Relaxed crystal structures

Mg6ZnVO8 (P4/mmm), relaxed in r2SCAN+U:
{"group": "P4/mmm", "cell": {"a": 4.236, "c": 8.457}, "sites": [["Mg", "1a", 0, 0, 0], ["Mg", "1c", 0.5, 0.5, 0], ["Mg", "4i", 0, 0.5, 0.2493], ["Zn", "1b", 0, 0, 0.5], ["V", "1d", 0.5, 0.5, 0.5], ["O", "2e", 0, 0.5, 0.5], ["O", "2f", 0, 0.5, 0], ["O", "2g", 0, 0, 0.2476], ["O", "2h", 0.5, 0.5, 0.2452]]}

Mg24Zn4CrV3O32 (P4/mmm), relaxed in r2SCAN+U:
{"group": "P4/mmm", "cell": {"a": 8.45, "c": 8.517}, "sites": [["Cr", "1a", 0, 0, 0], ["V", "2f", 0, 0.5, 0], ["V", "1c", 0.5, 0.5, 0], ["Zn", "4j", 0.2503, 0.2503, 0], ["O", "4l", 0.246, 0, 0], ["O", "4n", 0.2497, 0.5, 0], ["Mg", "1b", 0, 0, 0.5], ["Mg", "2e", 0, 0.5, 0.5], ["Mg", "1d", 0.5, 0.5, 0.5], ["Mg", "4k", 0.2501, 0.2501, 0.5], ["O", "4m", 0.2525, 0, 0.5], ["O", "4o", 0.2504, 0.5, 0.5], ["Mg", "8s", 0.2488, 0, 0.2525], ["Mg", "8t", 0.2498, 0.5, 0.2509], ["O", "2g", 0, 0, 0.2658], ["O", "4i", 0, 0.5, 0.2536], ["O", "2h", 0.5, 0.5, 0.2542], ["O", "8r", 0.2501, 0.2501, 0.2523]]}

Mg24Zn4CrV3O32 (I4/mmm), relaxed in r2SCAN+U:
{"group": "I4/mmm", "cell": {"a": 8.45, "c": 17.032}, "sites": [["Cr", "2a", 0, 0, 0], ["V", "2b", 0, 0, 0.5], ["V", "4c", 0, 0.5, 0], ["Zn", "8h", 0.2501, 0.2501, 0], ["O", "8i", 0.2458, 0, 0], ["O", "8j", 0.2496, 0.5, 0], ["Mg", "4e", 0, 0, 0.252], ["Mg", "4d", 0, 0.5, 0.25], ["Mg", "8f", 0.25, 0.25, 0.25], ["O", "16n", 0, 0.2511, 0.251], ["Mg", "16n", 0, 0.2482, 0.1265], ["Mg", "16n", 0, 0.2507, 0.3747], ["O", "4e", 0, 0, 0.1337], ["O", "4e", 0, 0, 0.3733], ["O", "8g", 0, 0.5, 0.1268], ["O", "16m", 0.2497, 0.2497, 0.1261]]}

Mg24Zn4CrV3O32 (I4/mmm), relaxed in r2SCANh:
{"group": "I4/mmm", "cell": {"a": 8.423, "c": 16.98}, "sites": [["Cr", "2a", 0, 0, 0], ["V", "2b", 0, 0, 0.5], ["V", "4c", 0, 0.5, 0], ["Zn", "8h", 0.2501, 0.2501, 0], ["O", "8i", 0.2458, 0, 0], ["O", "8j", 0.2496, 0.5, 0], ["Mg", "4e", 0, 0, 0.2519], ["Mg", "4d", 0, 0.5, 0.25], ["Mg", "8f", 0.25, 0.25, 0.25], ["O", "16n", 0, 0.2511, 0.251], ["Mg", "16n", 0, 0.2482, 0.1265], ["Mg", "16n", 0, 0.2507, 0.3748], ["O", "4e", 0, 0, 0.1337], ["O", "4e", 0, 0, 0.3734], ["O", "8g", 0, 0.5, 0.1267], ["O", "16m", 0.2497, 0.2497, 0.1261]]}

CuMg24Zn4V3O32 (Immm), relaxed in r2SCAN+U:
{"group": "Immm", "cell": {"a": 8.486, "b": 8.46, "c": 16.894}, "sites": [["Cu", "2a", 0, 0, 0], ["V", "2b", 0, 0.5, 0.5], ["V", "2c", 0.5, 0.5, 0], ["V", "2d", 0.5, 0, 0.5], ["Zn", "8n", 0.2448, 0.2489, 0], ["O", "4e", 0.2691, 0, 0], ["O", "4f", 0.2508, 0.5, 0], ["O", "4g", 0, 0.2518, 0], ["O", "4h", 0, 0.2537, 0.5], ["Mg", "4i", 0, 0, 0.2513], ["Mg", "4j", 0.5, 0, 0.25], ["Mg", "8k", 0.25, 0.25, 0.25], ["O", "8l", 0, 0.2514, 0.2513], ["O", "8m", 0.2515, 0, 0.25], ["Mg", "8l", 0, 0.2472, 0.1246], ["Mg", "8l", 0, 0.2489, 0.375], ["Mg", "8m", 0.2442, 0, 0.125], ["Mg", "8m", 0.2518, 0, 0.3749], ["O", "4i", 0, 0, 0.1317], ["O", "4i", 0, 0, 0.3731], ["O", "4j", 0.5, 0, 0.1219], ["O", "4j", 0.5, 0, 0.3725], ["O", "16o", 0.2498, 0.2495, 0.1261]]}

Mg24Zn4CrV3O32 (Fmmm), relaxed in r2SCAN+U:
{"group": "Fmmm", "cell": {"a": 8.458, "b": 16.886, "c": 17.029}, "sites": [["Cr", "4a", 0, 0, 0], ["V", "4b", 0, 0, 0.5], ["V", "8h", 0, 0.2489, 0], ["Zn", "16o", 0.2505, 0.125, 0], ["O", "8g", 0.2473, 0, 0], ["O", "8e", 0.25, 0.25, 0], ["O", "8h", 0, 0.1218, 0], ["O", "8h", 0, 0.3745, 0], ["Mg", "8i", 0, 0, 0.2517], ["Mg", "8c", 0, 0.25, 0.25], ["Mg", "16k", 0.25, 0.125, 0.25], ["O", "8d", 0.25, 0, 0.25], ["O", "8f", 0.25, 0.25, 0.25], ["O", "16m", 0, 0.1258, 0.251], ["Mg", "16n", 0.248, 0, 0.1262], ["Mg", "16j", 0.25, 0.25, 0.1254], ["Mg", "16m", 0, 0.124, 0.1266], ["Mg", "16m", 0, 0.3747, 0.1252], ["O", "8i", 0, 0, 0.1334], ["O", "8i", 0, 0, 0.3734], ["O", "16m", 0, 0.2494, 0.1269], ["O", "32p", 0.2499, 0.1251, 0.1261]]}

Mg24Zn4PdV3O32 (I4/mmm), relaxed in r2SCAN+U:
{"group": "I4/mmm", "cell": {"a": 8.531, "c": 16.838}, "sites": [["Pd", "2a", 0, 0, 0], ["V", "2b", 0, 0, 0.5], ["V", "4c", 0, 0.5, 0], ["Zn", "8h", 0.2474, 0.2474, 0], ["O", "8i", 0.2703, 0, 0], ["O", "8j", 0.2491, 0.5, 0], ["Mg", "4e", 0, 0, 0.2517], ["Mg", "4d", 0, 0.5, 0.25], ["Mg", "8f", 0.25, 0.25, 0.25], ["O", "16n", 0, 0.2511, 0.2506], ["Mg", "16n", 0, 0.2478, 0.125], ["Mg", "16n", 0, 0.2503, 0.3751], ["O", "4e", 0, 0, 0.1322], ["O", "4e", 0, 0, 0.3729], ["O", "8g", 0, 0.5, 0.1256], ["O", "16m", 0.2494, 0.2494, 0.126]]}

Mg24Zn4PdV3O32 (Immm), relaxed in r2SCAN+U:
{"group": "Immm", "cell": {"a": 8.575, "b": 8.469, "c": 16.882}, "sites": [["Pd", "2a", 0, 0, 0], ["V", "2b", 0, 0.5, 0.5], ["V", "2c", 0.5, 0.5, 0], ["V", "2d", 0.5, 0, 0.5], ["Zn", "8n", 0.2463, 0.2485, 0], ["O", "4e", 0.2794, 0, 0], ["O", "4f", 0.2508, 0.5, 0], ["O", "4g", 0, 0.2571, 0], ["O", "4h", 0, 0.2527, 0.5], ["Mg", "4i", 0, 0, 0.2524], ["Mg", "4j", 0.5, 0, 0.2497], ["Mg", "8k", 0.25, 0.25, 0.25], ["O", "8l", 0, 0.2515, 0.2516], ["O", "8m", 0.2515, 0, 0.2504], ["Mg", "8l", 0, 0.2485, 0.1255], ["Mg", "8l", 0, 0.2493, 0.3752], ["Mg", "8m", 0.2453, 0, 0.1252], ["Mg", "8m", 0.252, 0, 0.3751], ["O", "4i", 0, 0, 0.1343], ["O", "4i", 0, 0, 0.3732], ["O", "4j", 0.5, 0, 0.1231], ["O", "4j", 0.5, 0, 0.3722], ["O", "16o", 0.2492, 0.2492, 0.1259]]}

Mg24Zn4CrV3O32 (C2/m), relaxed in r2SCAN+U:
{"group": "C2/m", "cell": {"a": 16.888, "b": 8.456, "c": 9.504, "beta": 116.37}, "sites": [["Cr", "2a", 0, 0, 0], ["V", "2b", 0, 0.5, 0], ["V", "4i", 0.249, 0, 0], ["Zn", "8j", 0.125, 0.2505, 0], ["O", "4g", 0, 0.2471, 0], ["O", "4e", 0.25, 0.25, 0], ["O", "4i", 0.1219, 0, -0.0001], ["O", "4i", 0.3746, 0, 0], ["Mg", "4i", 0.1259, 0, 0.5036], ["Mg", "4i", 0.3749, 0, 0.4998], ["Mg", "4f", 0.25, 0.25, 0.5], ["Mg", "4h", 0, 0.2501, 0.5], ["O", "8j", 0.1255, 0.2513, 0.5019], ["O", "4i", 0.251, 0, 0.5021], ["O", "2c", 0, 0, 0.5], ["O", "2d", 0, 0.5, 0.5], ["Mg", "8j", 0.0632, 0.2485, 0.2529], ["Mg", "8j", 0.3126, 0.2495, 0.2505], ["Mg", "4i", 0.1873, 0, 0.2531], ["Mg", "4i", 0.9395, 0, 0.2528], ["Mg", "4i", 0.4377, 0, 0.2508], ["Mg", "4i", 0.6874, 0, 0.2504], ["O", "4i", 0.067, 0, 0.267], ["O", "4i", 0.313, 0, 0.2536], ["O", "4i", 0.5633, 0, 0.2538], ["O", "4i", 0.8137, 0, 0.2532], ["O", "8j", 0.1879, 0.2499, 0.2523], ["O", "8j", 0.9382, 0.2501, 0.2523]]}
